Relaxed structures: In0.5625Al0.1875Ga0.25As/AlAs0.875Sb0.125 on InP(001)

Each layer is strained to the substrate's lattice, and an alloy is one quasirandom cell.

A superlattice of the two layers (Al28As45Ga5In15Sb3), relaxed in r2SCAN:
96
Lattice="8.3226 0 0 0 8.3226 0 0 0 34.4268" pbc="T T T"
Ga 4.169 4.143 0.67
In 8.302 4.158 0.729
In 0.011 0.004 0.789
In 4.142 0.02 0.761
As 2.197 4.163 2.133
As 6.113 4.065 2.19
As 6.23 0.105 2.336
As 2.085 8.317 2.335
Al 6.198 2.127 3.727
In 6.196 6.202 3.715
In 2.123 2.141 3.793
In 2.134 6.178 3.796
As 8.198 2.203 5.165
As 4.289 2.086 5.29
As 8.294 6.136 5.251
As 4.2 6.242 5.385
Al 4.213 0.019 6.685
In 8.254 0.026 6.665
Ga 4.214 4.146 6.678
Ga 8.259 4.151 6.66
As 2.073 4.146 7.921
As 2.179 0.011 8.025
As 6.238 4.155 8.12
As 6.124 0.002 8.23
In 2.119 2.117 9.546
Al 6.21 2.114 9.539
In 2.117 6.202 9.538
Ga 6.206 6.199 9.538
As 8.218 2.09 10.915
As 8.211 6.234 10.937
As 4.274 2.202 11.039
As 4.277 6.127 11.062
In 4.242 0.016 12.488
In 8.235 0.014 12.482
Ga 4.228 4.147 12.538
In 8.265 4.148 12.51
As 2.175 4.162 13.897
As 2.075 8.32 13.914
As 6.157 4.063 14.085
As 6.241 0.098 14.166
In 2.097 2.07 15.473
In 2.103 6.252 15.473
Al 6.226 2.098 15.58
In 6.229 6.22 15.582
As 4.222 2.063 17.027
As 8.264 2.079 16.997
As 0.044 6.25 17.087
As 4.124 6.259 17.119
Al 0.003 0.02 18.414
Al 4.162 0.018 18.441
Al 0.097 4.145 18.361
Al 4.065 4.143 18.365
As 2.079 0.018 19.796
As 6.248 0.001 19.803
As 2.083 4.145 19.817
Sb 6.242 4.165 19.818
Al 2.09 2.07 21.187
Al 2.082 6.253 21.169
Al 6.236 1.981 21.259
Al 6.245 6.346 21.269
As 0.018 2.063 22.549
As 4.147 2.062 22.595
As 0.025 6.259 22.581
As 4.141 6.26 22.587
Al 0.018 0.022 23.923
Al 0.003 4.138 23.9
Al 4.163 4.162 23.94
Al 4.147 8.321 23.963
As 2.062 0.02 25.284
As 6.265 0.017 25.286
As 2.061 4.14 25.285
As 6.267 4.142 25.286
Al 6.351 6.242 26.614
Al 1.983 6.257 26.588
Al 2.071 2.061 26.67
Al 6.256 2.078 26.692
As 4.145 2.054 28.039
Sb 4.151 6.255 28.05
As 0.02 2.057 28.063
As 0.023 6.267 28.064
Al 0.099 4.159 29.381
Al 0.012 0.007 29.49
Al 4.155 0.096 29.543
Al 4.052 4.05 29.461
As 2.081 0.011 30.901
As 6.245 0.021 30.886
As 2.055 4.149 30.883
Sb 6.259 4.148 30.865
Al 6.252 1.996 32.348
Al 2.068 2.086 32.264
Al 2.094 6.237 32.263
Al 6.225 6.333 32.318
As 0.021 2.054 33.618
As 4.139 2.144 33.639
As 0.004 6.269 33.603
As 4.155 6.182 33.674
